Relaxed structures from a DFT study of Rh(CH2CHCH) adsorbed on Rh(111)

They can include metastable forms and reference structures, such as a clean host or a free molecule. Learned potentials proposed many of the starting structures, and made any amorphous part.

A slab (C3H4Rh65), relaxed in rev-vdW-DF2 with the first 32 atoms held:
72
Lattice="10.7803 0 0 -5.3901 9.336 0 0 0 25" pbc="T T F"
Rh 0 1.556 6
Rh 2.695 1.556 6
Rh 5.39 1.556 6
Rh 8.085 1.556 6
Rh -1.347 3.89 6
Rh 1.347 3.89 6
Rh 4.043 3.89 6
Rh 6.738 3.89 6
Rh -2.695 6.224 6
Rh 0 6.224 6
Rh 2.695 6.224 6
Rh 5.39 6.224 6
Rh -4.043 8.558 6
Rh -1.348 8.558 6
Rh 1.348 8.558 6
Rh 4.043 8.558 6
Rh 1.347 0.778 8.2
Rh 4.043 0.778 8.2
Rh 6.738 0.778 8.2
Rh 9.433 0.778 8.2
Rh 0 3.112 8.2
Rh 2.695 3.112 8.2
Rh 5.39 3.112 8.2
Rh 8.085 3.112 8.2
Rh -1.347 5.446 8.2
Rh 1.347 5.446 8.2
Rh 4.043 5.446 8.2
Rh 6.738 5.446 8.2
Rh -2.695 7.78 8.2
Rh 0 7.78 8.2
Rh 2.695 7.78 8.2
Rh 5.39 7.78 8.2
Rh 5.375 0.005 10.36
Rh 1.34 2.335 10.361
Rh 4.032 2.34 10.366
Rh 9.428 2.339 10.366
Rh 6.731 2.35 10.371
Rh -0.011 4.671 10.365
Rh 2.692 4.674 10.366
Rh 5.388 4.679 10.368
Rh 8.078 4.677 10.357
Rh -4.045 7.009 10.393
Rh -1.363 7.006 10.368
Rh 1.344 7.006 10.363
Rh 4.064 6.997 10.392
Rh -5.388 9.335 10.379
Rh -2.719 9.331 10.39
Rh 2.701 9.335 10.368
Rh -0.019 1.59 12.525
Rh 2.686 1.582 12.525
Rh 5.38 1.561 12.527
Rh 8.064 1.57 12.53
Rh 6.703 3.847 12.537
Rh 1.33 3.901 12.529
Rh 4.009 3.899 12.536
Rh -0.009 6.234 12.528
Rh 2.656 6.229 12.534
Rh -1.34 8.566 12.523
Rh 1.329 8.57 12.527
Rh 3.993 8.594 12.527
Rh -1.362 3.895 12.551
Rh -2.657 6.245 12.551
Rh 5.343 6.236 12.671
Rh -4.056 8.603 12.723
Rh 6.963 5.334 14.554
C 5.555 6.711 14.658
C 5.888 8.128 14.749
C -3.582 8.686 14.81
H -2.73 8.031 15.018
H 5.054 8.791 15.028
H 1.914 0.376 15.173
H 4.654 6.401 15.22

A slab (C3H4Rh65), relaxed in rev-vdW-DF2 with the first 32 atoms held:
72
Lattice="10.7803 0 0 -5.3901 9.336 0 0 0 25" pbc="T T F"
Rh 0 1.556 6
Rh 2.695 1.556 6
Rh 5.39 1.556 6
Rh 8.085 1.556 6
Rh -1.347 3.89 6
Rh 1.347 3.89 6
Rh 4.043 3.89 6
Rh 6.738 3.89 6
Rh -2.695 6.224 6
Rh 0 6.224 6
Rh 2.695 6.224 6
Rh 5.39 6.224 6
Rh -4.043 8.558 6
Rh -1.348 8.558 6
Rh 1.348 8.558 6
Rh 4.043 8.558 6
Rh 1.347 0.778 8.2
Rh 4.043 0.778 8.2
Rh 6.738 0.778 8.2
Rh 9.433 0.778 8.2
Rh 0 3.112 8.2
Rh 2.695 3.112 8.2
Rh 5.39 3.112 8.2
Rh 8.085 3.112 8.2
Rh -1.347 5.446 8.2
Rh 1.347 5.446 8.2
Rh 4.043 5.446 8.2
Rh 6.738 5.446 8.2
Rh -2.695 7.78 8.2
Rh 0 7.78 8.2
Rh 2.695 7.78 8.2
Rh 5.39 7.78 8.2
Rh 2.687 0.007 10.354
Rh 1.328 2.328 10.382
Rh 4.024 2.325 10.381
Rh 6.733 2.319 10.364
Rh 9.43 2.328 10.357
Rh -0.009 4.673 10.365
Rh 2.688 4.678 10.366
Rh 5.375 4.678 10.367
Rh 8.076 4.672 10.355
Rh -1.356 7.009 10.364
Rh 1.346 7.007 10.367
Rh 4.037 7.027 10.402
Rh 6.727 7.012 10.366
Rh -0.015 9.331 10.383
Rh 2.7 9.328 10.386
Rh 5.39 9.33 10.373
Rh 5.377 1.556 12.547
Rh 8.033 1.585 12.524
Rh -1.369 3.913 12.523
Rh 1.338 3.914 12.532
Rh 4.03 3.891 12.534
Rh 6.725 3.886 12.524
Rh -2.686 6.187 12.518
Rh -0.007 6.229 12.533
Rh 2.678 6.23 12.537
Rh 5.379 6.18 12.532
Rh -4.031 8.497 12.547
Rh 1.331 8.553 12.543
Rh -0.012 1.611 12.553
Rh 2.681 1.605 12.563
Rh -1.34 8.546 12.581
Rh 4.054 8.57 12.716
C 9.789 0.597 14.437
H -0.237 1.446 14.493
C -4.439 8.285 14.543
Rh 2.613 0.085 14.562
C 4.939 8.634 14.74
H 8.857 0.897 14.929
H -4.157 7.318 15.004
H 4.341 7.965 15.371

A slab (C3H4Rh65), relaxed in rev-vdW-DF2 with the first 32 atoms held:
72
Lattice="10.7803 0 0 -5.3901 9.336 0 0 0 25" pbc="T T F"
Rh 0 1.556 6
Rh 2.695 1.556 6
Rh 5.39 1.556 6
Rh 8.085 1.556 6
Rh -1.347 3.89 6
Rh 1.347 3.89 6
Rh 4.043 3.89 6
Rh 6.738 3.89 6
Rh -2.695 6.224 6
Rh 0 6.224 6
Rh 2.695 6.224 6
Rh 5.39 6.224 6
Rh -4.043 8.558 6
Rh -1.348 8.558 6
Rh 1.348 8.558 6
Rh 4.043 8.558 6
Rh 1.347 0.778 8.2
Rh 4.043 0.778 8.2
Rh 6.738 0.778 8.2
Rh 9.433 0.778 8.2
Rh 0 3.112 8.2
Rh 2.695 3.112 8.2
Rh 5.39 3.112 8.2
Rh 8.085 3.112 8.2
Rh -1.347 5.446 8.2
Rh 1.347 5.446 8.2
Rh 4.043 5.446 8.2
Rh 6.738 5.446 8.2
Rh -2.695 7.78 8.2
Rh 0 7.78 8.2
Rh 2.695 7.78 8.2
Rh 5.39 7.78 8.2
Rh 2.7 0.002 10.389
Rh 5.382 0.003 10.36
Rh 10.777 0.002 10.365
Rh -1.346 2.334 10.364
Rh 1.368 2.322 10.409
Rh 4.032 2.334 10.368
Rh 6.719 2.328 10.376
Rh 0.002 4.673 10.383
Rh 2.688 4.674 10.364
Rh 5.377 4.668 10.361
Rh 8.082 4.668 10.357
Rh -1.353 7.001 10.352
Rh 1.337 7.008 10.366
Rh 4.029 7.004 10.367
Rh 6.733 7.008 10.363
Rh 2.679 9.333 10.375
Rh -0.017 1.563 12.539
Rh 8.082 1.564 12.528
Rh -1.355 3.892 12.531
Rh 1.33 3.908 12.54
Rh 4.028 3.935 12.518
Rh 6.739 3.902 12.52
Rh -2.732 6.199 12.515
Rh 2.679 6.238 12.548
Rh 5.372 6.228 12.529
Rh -4.104 8.553 12.53
Rh 4.018 8.567 12.533
Rh 5.403 1.596 12.565
Rh -0.026 6.206 12.579
Rh -1.414 8.528 12.557
Rh 1.352 8.589 12.57
Rh 2.697 1.565 12.75
H 5.108 1.63 14.529
C 3.998 1.852 14.493
Rh 0.008 7.847 14.567
C -1.826 8.681 14.555
C 3.151 0.725 14.768
H 3.781 2.805 14.986
H -2.512 7.935 15.001
H 2.253 0.892 15.377

A slab (C3H4Rh65), relaxed in rev-vdW-DF2 with the first 32 atoms held:
72
Lattice="10.7803 0 0 -5.3901 9.336 0 0 0 25" pbc="T T F"
Rh 0 1.556 6
Rh 2.695 1.556 6
Rh 5.39 1.556 6
Rh 8.085 1.556 6
Rh -1.347 3.89 6
Rh 1.347 3.89 6
Rh 4.043 3.89 6
Rh 6.738 3.89 6
Rh -2.695 6.224 6
Rh 0 6.224 6
Rh 2.695 6.224 6
Rh 5.39 6.224 6
Rh -4.043 8.558 6
Rh -1.348 8.558 6
Rh 1.348 8.558 6
Rh 4.043 8.558 6
Rh 1.347 0.778 8.2
Rh 4.043 0.778 8.2
Rh 6.738 0.778 8.2
Rh 9.433 0.778 8.2
Rh 0 3.112 8.2
Rh 2.695 3.112 8.2
Rh 5.39 3.112 8.2
Rh 8.085 3.112 8.2
Rh -1.347 5.446 8.2
Rh 1.347 5.446 8.2
Rh 4.043 5.446 8.2
Rh 6.738 5.446 8.2
Rh -2.695 7.78 8.2
Rh 0 7.78 8.2
Rh 2.695 7.78 8.2
Rh 5.39 7.78 8.2
Rh 8.086 0 10.365
Rh 10.776 0.004 10.355
Rh 1.345 2.332 10.376
Rh 4.032 2.337 10.367
Rh 6.73 2.334 10.366
Rh 9.425 2.335 10.363
Rh 0.002 4.67 10.367
Rh 2.693 4.679 10.378
Rh 5.382 4.684 10.369
Rh 8.076 4.671 10.368
Rh -1.351 6.998 10.374
Rh 1.348 7.001 10.368
Rh 4.038 6.998 10.385
Rh 6.728 7.007 10.366
Rh -2.714 9.325 10.383
Rh -0.008 9.327 10.366
Rh 2.691 1.548 12.545
Rh 5.381 1.548 12.53
Rh 8.067 1.567 12.531
Rh 4.041 3.849 12.518
Rh -1.35 3.893 12.533
Rh 1.338 3.893 12.541
Rh 6.737 3.88 12.536
Rh -2.709 6.207 12.534
Rh 0.023 6.22 12.538
Rh -1.344 8.554 12.538
Rh 1.334 8.562 12.527
Rh 3.991 8.595 12.495
Rh -0.005 1.609 12.578
Rh -4.003 8.528 12.566
Rh 2.718 6.233 12.693
Rh 5.388 6.201 12.653
C 4.088 6.27 14.224
Rh 5.376 9.097 14.511
H 4.058 5.299 14.764
C 4.231 7.411 15.167
H 3.277 7.852 15.497
H 6.232 6.942 15.907
C 5.366 7.604 16.005
H 5.236 8.086 16.98

A slab (C3H4Rh65), relaxed in rev-vdW-DF2 with the first 32 atoms held:
72
Lattice="10.7803 0 0 -5.3901 9.336 0 0 0 25" pbc="T T F"
Rh 0 1.556 6
Rh 2.695 1.556 6
Rh 5.39 1.556 6
Rh 8.085 1.556 6
Rh -1.347 3.89 6
Rh 1.347 3.89 6
Rh 4.043 3.89 6
Rh 6.738 3.89 6
Rh -2.695 6.224 6
Rh 0 6.224 6
Rh 2.695 6.224 6
Rh 5.39 6.224 6
Rh -4.043 8.558 6
Rh -1.348 8.558 6
Rh 1.348 8.558 6
Rh 4.043 8.558 6
Rh 1.347 0.778 8.2
Rh 4.043 0.778 8.2
Rh 6.738 0.778 8.2
Rh 9.433 0.778 8.2
Rh 0 3.112 8.2
Rh 2.695 3.112 8.2
Rh 5.39 3.112 8.2
Rh 8.085 3.112 8.2
Rh -1.347 5.446 8.2
Rh 1.347 5.446 8.2
Rh 4.043 5.446 8.2
Rh 6.738 5.446 8.2
Rh -2.695 7.78 8.2
Rh 0 7.78 8.2
Rh 2.695 7.78 8.2
Rh 5.39 7.78 8.2
Rh 5.384 4.652 10.349
Rh -0.006 0.013 10.36
Rh 2.684 0.015 10.382
Rh 5.382 0.003 10.367
Rh 8.09 0.001 10.376
Rh -1.349 2.338 10.363
Rh 1.339 2.326 10.382
Rh 4.034 2.334 10.368
Rh 6.733 2.328 10.375
Rh -0.002 4.665 10.365
Rh 2.69 4.667 10.371
Rh 8.078 4.663 10.366
Rh -1.357 7.004 10.37
Rh 1.345 7.004 10.367
Rh 4.043 7.01 10.379
Rh 6.728 7.003 10.363
Rh 5.359 1.556 12.537
Rh 8.089 1.56 12.531
Rh -1.356 3.892 12.529
Rh 1.34 3.936 12.526
Rh 4.036 3.896 12.53
Rh 6.721 3.89 12.534
Rh -2.692 6.202 12.542
Rh -0.006 6.233 12.529
Rh 2.693 6.228 12.546
Rh -4.02 8.505 12.506
Rh -1.344 8.552 12.535
Rh 1.34 8.565 12.533
Rh 0.003 1.566 12.649
Rh 5.394 6.201 12.58
Rh 4.016 8.566 12.579
Rh 2.67 1.535 12.675
C 1.305 1.484 14.214
Rh 5.381 8.017 14.555
H 1.34 2.463 14.741
C 1.166 0.357 15.174
H -3.269 9.247 15.494
H 9.966 0.859 15.947
C 0.045 0.188 16.034
H -5.205 9.047 17.011
